Relaxed structures from a DFT study of the reaction Ga* + NbF5(g) → [1 Nb in Ga's place, with 2 F adsorbed]* + GaF3(g) at a top Ga atom (originally bonded to 3 O) on bare β-Ga2O3(010)

They can include metastable forms and reference structures, such as a clean host or a free molecule. Learned potentials proposed many of the starting structures, and made any amorphous part.

A slab (F2Ga47NbO72), relaxed in r2SCAN+rVV10 with the first 40 atoms held:
122
Lattice="11.595 0 0 -2.9132 11.8541 0 0 0 27.5" pbc="T T F"
O 1.456 0.069 6.014
O 7.253 0.069 6.014
O 1.499 3.641 6.036
O 7.296 3.641 6.036
O 4.134 3.983 6
O 9.931 3.983 6
O -1.263 7.878 6
O 4.535 7.878 6
O 1.372 8.219 6.035
O 7.17 8.219 6.035
O 1.416 11.791 6.014
O 7.213 11.791 6.014
Ga 1.415 1.8 6.404
Ga 7.213 1.8 6.404
Ga -0.049 4.481 6.366
Ga 5.748 4.481 6.366
Ga 2.92 7.38 6.366
Ga 8.718 7.38 6.366
Ga 1.456 10.06 6.404
Ga 7.253 10.06 6.404
Ga 4.34 0.983 7.488
Ga 10.137 0.983 7.488
Ga 3.006 4.064 7.471
Ga 8.803 4.064 7.471
Ga -0.135 7.796 7.471
Ga 5.663 7.796 7.471
Ga -1.469 10.877 7.488
Ga 4.329 10.877 7.488
O 0.099 5.854 7.574
O 5.896 5.854 7.574
O 2.772 6.006 7.574
O 8.57 6.006 7.574
O 0.068 2.008 7.723
O 5.866 2.008 7.723
O 2.818 2.07 7.684
O 8.616 2.07 7.684
O 0.053 9.79 7.684
O 5.85 9.79 7.684
O 2.803 9.852 7.722
O 8.6 9.852 7.722
O 4.215 4.081 9.023
O 10.001 4.095 9.036
O -1.315 7.791 9.045
O 4.324 0.022 9.133
O 10.086 0.002 9.098
O 1.563 3.868 9.127
O 7.379 3.884 9.106
O 4.461 7.781 9.06
O 1.307 7.981 9.132
O 7.092 7.989 9.141
O -1.416 11.84 9.107
O 4.375 11.827 9.129
Ga 7.13 1.887 9.175
Ga 0.034 4.925 9.193
Ga 5.826 4.929 9.18
Ga 2.849 6.92 9.203
Ga 8.652 6.972 9.186
Ga 1.547 9.967 9.245
Ga 7.33 9.954 9.235
Ga 1.337 1.886 9.282
Ga 3.041 3.967 10.503
Ga 8.832 4.106 10.5
Ga -0.152 7.831 10.539
O 2.806 2.065 10.581
O 8.609 2.066 10.58
Ga 5.612 7.846 10.572
Ga 4.357 10.785 10.65
Ga 4.318 1.024 10.689
Ga 10.131 0.95 10.661
O 5.934 1.924 10.692
O 0.041 5.928 10.706
O 2.829 5.875 10.7
O 5.836 5.946 10.684
O 8.589 5.987 10.711
O 0.126 9.795 10.681
O 5.888 9.765 10.652
O 2.742 9.96 10.749
O 8.604 9.961 10.681
Ga -1.391 10.887 10.665
O 0.122 1.824 10.774
Ga 7.311 2.005 11.986
O 4.223 3.868 12.046
O 7.267 3.906 12.025
O 10 3.971 12.029
O 4.465 7.833 12.129
O -1.396 7.889 12.056
O 1.416 7.96 12.119
O 7.192 0.088 12.191
O 1.357 3.772 12.206
Ga 5.712 4.93 12.239
O 6.979 11.753 12.176
O 4.274 0.026 12.292
Ga -0.065 4.969 12.321
Ga 2.906 6.848 12.308
O 7.16 8.084 12.329
Ga 1.579 9.909 12.301
Ga 7.647 9.961 12.293
O -1.361 11.846 12.27
Ga 8.659 6.903 12.358
Ga 0.972 1.862 12.533
Ga 2.862 4.059 13.353
Ga 8.679 4.089 13.359
Ga -0.049 7.724 13.366
Ga 5.707 7.557 13.529
O 8.376 2.244 13.592
O 0.135 9.537 13.672
O 2.998 9.952 13.675
Ga -1.343 10.646 13.712
Ga 9.752 0.889 13.796
O 2.667 2.282 13.787
O 2.882 5.787 13.762
O 5.836 5.805 13.779
O 8.671 5.809 13.795
O -0.009 6.008 13.795
O 8.605 10.021 13.848
Ga 3.836 0.924 13.87
O -0.267 1.716 13.878
Nb 3.884 11.5 14.01
O 5.531 0.912 14.593
F 5.562 8.866 14.676
O 5.608 11.641 14.696
F -0.313 11.755 14.881

A slab (F2Ga47NbO72), relaxed in r2SCAN+rVV10 with the first 40 atoms held:
122
Lattice="11.595 0 0 -2.9132 11.8541 0 0 0 27.5" pbc="T T F"
O 1.456 0.069 6.014
O 7.253 0.069 6.014
O 1.499 3.641 6.036
O 7.296 3.641 6.036
O 4.134 3.983 6
O 9.931 3.983 6
O -1.263 7.878 6
O 4.535 7.878 6
O 1.372 8.219 6.035
O 7.17 8.219 6.035
O 1.416 11.791 6.014
O 7.213 11.791 6.014
Ga 1.415 1.8 6.404
Ga 7.213 1.8 6.404
Ga -0.049 4.481 6.366
Ga 5.748 4.481 6.366
Ga 2.92 7.38 6.366
Ga 8.718 7.38 6.366
Ga 1.456 10.06 6.404
Ga 7.253 10.06 6.404
Ga 4.34 0.983 7.488
Ga 10.137 0.983 7.488
Ga 3.006 4.064 7.471
Ga 8.803 4.064 7.471
Ga -0.135 7.796 7.471
Ga 5.663 7.796 7.471
Ga -1.469 10.877 7.488
Ga 4.329 10.877 7.488
O 0.099 5.854 7.574
O 5.896 5.854 7.574
O 2.772 6.006 7.574
O 8.57 6.006 7.574
O 0.068 2.008 7.723
O 5.866 2.008 7.723
O 2.818 2.07 7.684
O 8.616 2.07 7.684
O 0.053 9.79 7.684
O 5.85 9.79 7.684
O 2.803 9.852 7.722
O 8.6 9.852 7.722
O 9.99 4.083 9.045
O -1.338 7.765 9.047
O 4.453 7.793 9.02
O 1.506 0.003 9.097
O 4.294 0.016 9.103
O 10.091 0.009 9.094
O 1.576 3.882 9.105
O 4.204 4.083 9.052
O 1.284 7.977 9.107
O 7.111 7.98 9.142
O 4.365 11.837 9.124
Ga 1.329 1.907 9.239
O 7.349 3.875 9.166
Ga 0.027 4.913 9.184
Ga 5.811 4.944 9.211
Ga 2.836 6.949 9.176
Ga 8.643 6.914 9.215
Ga 1.544 9.96 9.225
Ga 7.113 1.889 9.268
Ga 7.34 9.956 9.253
Ga 3.018 4.04 10.534
Ga 8.837 4.014 10.528
Ga -0.168 7.802 10.529
Ga 5.6 7.882 10.506
Ga 4.293 1.011 10.64
Ga 10.111 1.025 10.6
O 0.104 9.771 10.643
O 5.898 9.781 10.607
Ga 4.357 10.789 10.638
Ga -1.392 10.884 10.64
O 0.126 1.9 10.72
O 2.769 2.083 10.653
O 8.56 2.078 10.671
O 0.015 5.901 10.703
O 2.828 5.941 10.677
O 8.575 5.912 10.749
O 5.874 5.998 10.706
O 2.729 9.961 10.724
O 8.593 10.01 10.712
O 5.92 1.844 10.777
O 4.278 4.03 12.031
O -1.416 7.867 12.033
O 4.405 7.947 12.03
O 1.508 3.897 12.094
O 10.013 3.91 12.089
O 1.376 7.958 12.092
O 1.555 0.006 12.216
O 10.046 0.058 12.224
Ga 1.472 9.918 12.218
O 1.264 11.831 12.172
O 4.493 11.789 12.234
Ga 1.337 1.928 12.305
O 7.143 3.806 12.306
Ga -0.036 4.937 12.317
Ga 5.756 5.081 12.339
Ga 2.899 6.89 12.285
O 7.248 8.202 12.35
Ga 6.974 1.876 12.382
Ga 8.638 6.906 12.365
Ga 7.742 10.074 12.39
Ga 10.18 1.461 13.418
Ga 2.949 4.147 13.358
Ga 8.662 4.093 13.407
Ga -0.084 7.711 13.353
Ga 5.688 7.906 13.404
O 0.088 9.519 13.641
Ga 4.15 1.036 13.702
O 2.895 2.339 13.657
O 2.711 10.043 13.738
Ga -1.235 10.782 13.739
O 0.181 2.022 13.767
O 8.577 2.224 13.755
O 8.644 5.82 13.807
O 2.885 5.873 13.775
O -0.022 5.991 13.78
O 5.802 6.164 13.777
O 5.948 1.211 13.884
O 8.695 10.19 13.939
O 5.5 9.675 13.965
Nb 4.174 11.011 13.985
F 0.017 11.843 14.756
F 4.399 11.595 15.748

A slab (F2Ga47NbO72), relaxed in r2SCAN+rVV10 with the first 40 atoms held:
122
Lattice="11.595 0 0 -2.9132 11.8541 0 0 0 27.5" pbc="T T F"
O 1.456 0.069 6.014
O 7.253 0.069 6.014
O 1.499 3.641 6.036
O 7.296 3.641 6.036
O 4.134 3.983 6
O 9.931 3.983 6
O -1.263 7.878 6
O 4.535 7.878 6
O 1.372 8.219 6.035
O 7.17 8.219 6.035
O 1.416 11.791 6.014
O 7.213 11.791 6.014
Ga 1.415 1.8 6.404
Ga 7.213 1.8 6.404
Ga -0.049 4.481 6.366
Ga 5.748 4.481 6.366
Ga 2.92 7.38 6.366
Ga 8.718 7.38 6.366
Ga 1.456 10.06 6.404
Ga 7.253 10.06 6.404
Ga 4.34 0.983 7.488
Ga 10.137 0.983 7.488
Ga 3.006 4.064 7.471
Ga 8.803 4.064 7.471
Ga -0.135 7.796 7.471
Ga 5.663 7.796 7.471
Ga -1.469 10.877 7.488
Ga 4.329 10.877 7.488
O 0.099 5.854 7.574
O 5.896 5.854 7.574
O 2.772 6.006 7.574
O 8.57 6.006 7.574
O 0.068 2.008 7.723
O 5.866 2.008 7.723
O 2.818 2.07 7.684
O 8.616 2.07 7.684
O 0.053 9.79 7.684
O 5.85 9.79 7.684
O 2.803 9.852 7.722
O 8.6 9.852 7.722
O 4.206 4.078 9.037
O -1.355 7.777 9.03
O 4.411 7.795 8.99
O 1.514 0.01 9.084
O 4.304 0.016 9.12
O 10.101 0.03 9.127
O 1.562 3.873 9.124
O 9.963 4.105 9.059
O 1.275 7.984 9.112
O 7.088 7.99 9.117
O 4.361 11.821 9.139
O 7.35 3.873 9.159
Ga 0.01 4.906 9.188
Ga 5.812 4.934 9.196
Ga 2.811 6.926 9.181
Ga 8.62 6.933 9.204
Ga 1.553 9.964 9.188
Ga 1.333 1.908 9.26
Ga 7.134 1.877 9.269
Ga 7.324 9.977 9.256
Ga 3.04 3.995 10.529
Ga -0.205 7.796 10.504
Ga 5.558 7.883 10.456
O 2.81 2.071 10.626
Ga 8.791 4.053 10.551
O 0.08 9.783 10.614
O 5.88 9.758 10.579
Ga -1.411 10.926 10.632
Ga 4.327 1.012 10.671
Ga 10.111 1.014 10.687
O 8.559 2.062 10.687
O 0.061 5.93 10.688
O 2.822 5.898 10.671
O 5.862 6.012 10.668
O 2.724 9.958 10.719
O 8.622 9.976 10.699
Ga 4.364 10.788 10.675
O 0.148 1.849 10.758
O 5.961 1.826 10.798
O 8.571 5.991 10.762
O 4.301 4.006 12.021
O 10.05 4.013 12.014
O 4.403 7.915 11.987
O -1.377 7.911 12.061
O 1.433 7.979 12.095
Ga 1.366 9.926 12.06
O 1.641 0.01 12.224
O 1.487 3.841 12.155
O 7.225 3.896 12.162
O 1.389 11.81 12.241
Ga -0.003 4.972 12.308
Ga 5.78 5.077 12.29
Ga 2.916 6.849 12.268
O 4.461 11.697 12.313
O 7.15 11.827 12.252
Ga 1.199 1.903 12.417
Ga 7.079 1.937 12.363
Ga 8.65 6.957 12.397
Ga 7.873 10.078 12.414
O 7.261 8.272 12.482
Ga 2.974 4.107 13.357
Ga 8.741 4.14 13.356
Ga -0.017 7.739 13.353
Ga 5.639 7.872 13.4
O 8.598 2.327 13.606
O 0.26 9.564 13.638
O 2.917 2.307 13.69
O 5.824 6.133 13.741
Ga 4.254 1.072 13.755
Ga 10.034 1.136 13.77
O 2.912 5.842 13.759
O 8.691 5.852 13.818
O 0.036 6.023 13.778
Ga -1.109 10.824 13.772
O 6.048 1.332 13.904
O 0.052 1.852 13.851
O 8.853 10.154 13.953
O 5.068 9.493 14.087
Nb 4.502 11.245 14.185
F 3.026 0.001 14.804
O 8.908 0.107 14.905
F 3.011 10.915 15.298

A slab (F2Ga47NbO72), relaxed in r2SCAN+rVV10 with the first 40 atoms held:
122
Lattice="11.595 0 0 -2.9132 11.8541 0 0 0 27.5" pbc="T T F"
O 1.456 0.069 6.014
O 7.253 0.069 6.014
O 1.499 3.641 6.036
O 7.296 3.641 6.036
O 4.134 3.983 6
O 9.931 3.983 6
O -1.263 7.878 6
O 4.535 7.878 6
O 1.372 8.219 6.035
O 7.17 8.219 6.035
O 1.416 11.791 6.014
O 7.213 11.791 6.014
Ga 1.415 1.8 6.404
Ga 7.213 1.8 6.404
Ga -0.049 4.481 6.366
Ga 5.748 4.481 6.366
Ga 2.92 7.38 6.366
Ga 8.718 7.38 6.366
Ga 1.456 10.06 6.404
Ga 7.253 10.06 6.404
Ga 4.34 0.983 7.488
Ga 10.137 0.983 7.488
Ga 3.006 4.064 7.471
Ga 8.803 4.064 7.471
Ga -0.135 7.796 7.471
Ga 5.663 7.796 7.471
Ga -1.469 10.877 7.488
Ga 4.329 10.877 7.488
O 0.099 5.854 7.574
O 5.896 5.854 7.574
O 2.772 6.006 7.574
O 8.57 6.006 7.574
O 0.068 2.008 7.723
O 5.866 2.008 7.723
O 2.818 2.07 7.684
O 8.616 2.07 7.684
O 0.053 9.79 7.684
O 5.85 9.79 7.684
O 2.803 9.852 7.722
O 8.6 9.852 7.722
O -1.323 7.786 9.049
O 1.497 0.007 9.084
O 4.291 -0.001 9.083
O 10.095 0.018 9.097
O 1.553 3.885 9.124
O 7.347 3.871 9.129
O 4.188 4.071 9.056
O 9.97 4.095 9.057
O 4.464 7.79 9.055
O 1.309 7.985 9.141
O 7.081 7.984 9.123
O 4.381 11.812 9.144
Ga 0.002 4.926 9.199
Ga 5.805 4.92 9.191
Ga 2.854 6.923 9.199
Ga 8.643 6.955 9.19
Ga 1.565 9.952 9.232
Ga 7.317 9.964 9.203
Ga 1.329 1.915 9.251
Ga 7.128 1.876 9.258
Ga 3.007 3.992 10.545
Ga 8.775 4.052 10.538
Ga -0.167 7.837 10.547
Ga 4.31 1.02 10.589
Ga 10.105 1.05 10.615
O 2.777 2.066 10.624
Ga 5.628 7.828 10.559
O 8.579 9.921 10.641
Ga -1.441 10.868 10.596
O 0.137 1.877 10.733
O 8.551 2.071 10.659
O 0.045 5.948 10.707
O 2.805 5.893 10.704
O 5.806 5.926 10.704
O 8.57 5.969 10.713
O 0.099 9.801 10.672
O 5.914 9.796 10.684
O 2.72 10.011 10.745
Ga 4.352 10.834 10.718
O 5.956 1.806 10.773
O 10.028 4.004 12.015
O 4.362 7.889 12.036
O 10.04 0.019 12.143
O 4.245 3.877 12.101
O 7.24 3.862 12.127
O -1.433 7.939 12.074
Ga 7.426 9.99 12.147
O 4.148 0.066 12.187
O 1.442 3.817 12.168
O 1.348 8.019 12.151
O 7.071 8.045 12.204
Ga 1.483 10 12.243
O -1.421 11.774 12.227
Ga -0.036 4.972 12.312
Ga 5.745 4.962 12.308
Ga 2.84 6.881 12.295
Ga 8.612 6.929 12.333
Ga 1.14 1.855 12.405
Ga 7.143 1.886 12.35
O 4.51 11.74 12.358
Ga 4.328 1.406 13.439
Ga 2.872 4.1 13.398
Ga 8.719 4.13 13.36
Ga -0.09 7.743 13.396
Ga 5.608 7.713 13.437
Ga -1.576 10.412 13.451
O 8.604 2.316 13.64
Ga 10.014 1.124 13.665
O 8.38 9.899 13.734
O 2.718 10.1 13.664
O 6.022 1.529 13.845
O 0.031 1.815 13.849
O 2.8 2.265 13.792
O 2.837 5.837 13.767
O 8.633 5.856 13.779
O -0.024 6.017 13.787
O 5.746 5.981 13.788
O -0.004 9.59 13.76
Nb 4.267 10.882 14.135
O 5.359 9.384 14.152
F 6.137 11.837 14.746
F 3.807 11.351 15.878

A slab (F2Ga47NbO72), relaxed in r2SCAN+rVV10 with the first 40 atoms held:
122
Lattice="11.595 0 0 -2.9132 11.8541 0 0 0 27.5" pbc="T T F"
O 1.456 0.069 6.014
O 7.253 0.069 6.014
O 1.499 3.641 6.036
O 7.296 3.641 6.036
O 4.134 3.983 6
O 9.931 3.983 6
O -1.263 7.878 6
O 4.535 7.878 6
O 1.372 8.219 6.035
O 7.17 8.219 6.035
O 1.416 11.791 6.014
O 7.213 11.791 6.014
Ga 1.415 1.8 6.404
Ga 7.213 1.8 6.404
Ga -0.049 4.481 6.366
Ga 5.748 4.481 6.366
Ga 2.92 7.38 6.366
Ga 8.718 7.38 6.366
Ga 1.456 10.06 6.404
Ga 7.253 10.06 6.404
Ga 4.34 0.983 7.488
Ga 10.137 0.983 7.488
Ga 3.006 4.064 7.471
Ga 8.803 4.064 7.471
Ga -0.135 7.796 7.471
Ga 5.663 7.796 7.471
Ga -1.469 10.877 7.488
Ga 4.329 10.877 7.488
O 0.099 5.854 7.574
O 5.896 5.854 7.574
O 2.772 6.006 7.574
O 8.57 6.006 7.574
O 0.068 2.008 7.723
O 5.866 2.008 7.723
O 2.818 2.07 7.684
O 8.616 2.07 7.684
O 0.053 9.79 7.684
O 5.85 9.79 7.684
O 2.803 9.852 7.722
O 8.6 9.852 7.722
O 4.211 4.077 9.024
O -1.343 7.779 9.032
O 4.413 7.797 8.995
O 4.313 0.022 9.136
O 10.101 0.028 9.125
O 1.563 3.864 9.128
O 7.367 3.88 9.134
O 9.971 4.104 9.06
O 1.28 7.985 9.12
O 7.081 8.002 9.121
O 4.376 11.822 9.135
O -1.401 11.852 9.089
Ga 7.145 1.882 9.222
Ga 0.018 4.907 9.191
Ga 5.817 4.929 9.189
Ga 2.815 6.924 9.186
Ga 8.621 6.956 9.195
Ga 1.555 9.969 9.198
Ga 1.344 1.897 9.268
Ga 7.311 9.978 9.252
Ga 3.049 3.983 10.52
Ga 8.802 4.1 10.549
Ga -0.197 7.784 10.512
Ga 5.55 7.881 10.473
O 2.82 2.06 10.618
O 0.09 9.775 10.626
O 5.862 9.768 10.604
Ga -1.411 10.906 10.634
Ga 4.341 1.021 10.705
Ga 10.136 1 10.689
O 5.983 1.837 10.735
O 8.58 2.054 10.673
O 0.072 5.915 10.705
O 2.809 5.882 10.667
O 5.876 6.011 10.654
O 2.731 9.961 10.733
O 8.611 9.964 10.692
Ga 4.352 10.814 10.682
O 0.167 1.825 10.774
O 8.595 6.025 10.755
O 4.32 3.996 11.971
O 10.076 4.002 12.015
O 4.398 7.866 11.998
O 7.314 3.954 12.055
O -1.377 7.909 12.067
O 1.452 7.969 12.117
Ga 1.371 9.925 12.083
Ga 7.204 2.001 12.186
O 1.515 3.78 12.203
O -1.275 11.826 12.233
O 7.096 11.802 12.242
Ga 0.041 4.936 12.325
Ga 5.798 5.049 12.26
Ga 2.908 6.793 12.287
O 1.43 11.813 12.269
Ga 8.644 6.963 12.405
Ga 7.835 10.054 12.391
O 4.387 11.769 12.351
Ga 1.214 1.856 12.456
O 7.214 8.251 12.492
Ga 3.056 3.999 13.368
Ga 8.769 4.141 13.35
Ga -0.013 7.725 13.353
Ga 5.602 7.803 13.435
F 5.785 2.098 13.511
O 8.551 2.317 13.593
O 0.242 9.553 13.642
O 3.004 2.201 13.722
O 5.859 6.066 13.737
Ga 9.985 1.093 13.783
O 0.009 1.804 13.848
O 2.95 5.749 13.753
O 8.714 5.849 13.822
O 0.063 6.01 13.779
Ga -1.166 10.776 13.784
Ga 4.312 0.872 13.912
O 8.793 10.111 13.939
O 4.86 9.319 14.215
Nb 4.46 11.129 14.161
O 2.773 11.651 14.745
O 8.861 0.053 14.882
F -0.076 11.803 14.885

A slab (F2Ga47NbO72), relaxed in r2SCAN+rVV10 with the first 40 atoms held:
122
Lattice="11.595 0 0 -2.9132 11.8541 0 0 0 27.5" pbc="T T F"
O 1.456 0.069 6.014
O 7.253 0.069 6.014
O 1.499 3.641 6.036
O 7.296 3.641 6.036
O 4.134 3.983 6
O 9.931 3.983 6
O -1.263 7.878 6
O 4.535 7.878 6
O 1.372 8.219 6.035
O 7.17 8.219 6.035
O 1.416 11.791 6.014
O 7.213 11.791 6.014
Ga 1.415 1.8 6.404
Ga 7.213 1.8 6.404
Ga -0.049 4.481 6.366
Ga 5.748 4.481 6.366
Ga 2.92 7.38 6.366
Ga 8.718 7.38 6.366
Ga 1.456 10.06 6.404
Ga 7.253 10.06 6.404
Ga 4.34 0.983 7.488
Ga 10.137 0.983 7.488
Ga 3.006 4.064 7.471
Ga 8.803 4.064 7.471
Ga -0.135 7.796 7.471
Ga 5.663 7.796 7.471
Ga -1.469 10.877 7.488
Ga 4.329 10.877 7.488
O 0.099 5.854 7.574
O 5.896 5.854 7.574
O 2.772 6.006 7.574
O 8.57 6.006 7.574
O 0.068 2.008 7.723
O 5.866 2.008 7.723
O 2.818 2.07 7.684
O 8.616 2.07 7.684
O 0.053 9.79 7.684
O 5.85 9.79 7.684
O 2.803 9.852 7.722
O 8.6 9.852 7.722
O 4.236 4.068 9.011
O 9.986 4.102 9.045
O 4.443 7.79 9.023
O 1.491 0 9.093
O 1.58 3.87 9.123
O 7.369 3.867 9.136
O -1.305 7.761 9.06
O 1.296 7.985 9.124
O 7.093 7.991 9.133
O 4.377 11.825 9.143
O 7.17 11.849 9.085
O 4.304 0.048 9.151
Ga 1.37 1.902 9.241
Ga 7.111 1.881 9.208
Ga 0.033 4.91 9.198
Ga 5.834 4.937 9.187
Ga 2.835 6.927 9.19
Ga 8.65 6.959 9.197
Ga 1.538 9.983 9.221
Ga 7.31 9.95 9.234
Ga 3.093 3.978 10.507
Ga 8.836 4.099 10.53
Ga 5.578 7.869 10.528
Ga 10.103 0.956 10.624
O 2.804 2.078 10.604
O 8.592 2.059 10.621
Ga -0.136 7.776 10.555
O 5.869 9.78 10.63
Ga -1.413 10.885 10.633
O 0.071 1.897 10.672
O 0.07 5.863 10.742
O 2.804 5.864 10.665
O 5.863 5.986 10.668
O 8.576 5.984 10.732
O 0.1 9.807 10.66
O 2.699 10.002 10.729
O 8.588 9.974 10.677
Ga 4.331 10.798 10.69
Ga 4.309 1.013 10.755
O 5.979 1.811 10.782
O 4.299 3.941 11.983
O 10.063 3.974 12.043
O -1.432 7.891 12.036
O 4.376 7.858 12.014
Ga 7.341 1.93 12.085
O 7.266 3.894 12.069
O 1.337 7.94 12.055
O 1.551 0.047 12.202
Ga 1.435 9.945 12.197
O 7.064 11.824 12.191
Ga 5.766 5.021 12.261
Ga 2.849 6.829 12.274
Ga 7.687 10.008 12.319
O 4.274 0.046 12.364
Ga 0.898 1.848 12.355
O 1.485 3.659 12.397
Ga 0.045 4.916 12.387
Ga 8.611 6.937 12.372
O 7.145 8.167 12.377
O 4.384 11.79 12.353
Ga 8.717 4.128 13.346
Ga -0.098 7.739 13.353
Ga 3.104 4.002 13.461
Ga 5.57 7.763 13.473
F 2.805 9.737 13.472
O 8.472 2.292 13.593
O 0.092 9.564 13.63
O 2.872 5.765 13.712
O 5.802 6.016 13.748
Ga -1.308 10.771 13.715
Ga 9.89 1.017 13.796
O 8.649 5.837 13.802
O -0.011 6.027 13.807
O -0.099 1.762 13.872
O 8.646 10.122 13.864
Ga 4.214 0.847 14.079
Nb 4.347 11.036 14.156
O 3.603 2.499 14.298
O 5.17 9.334 14.294
F 2.641 0.015 14.831
O 8.743 0.02 14.824
O 5.772 0.164 14.802
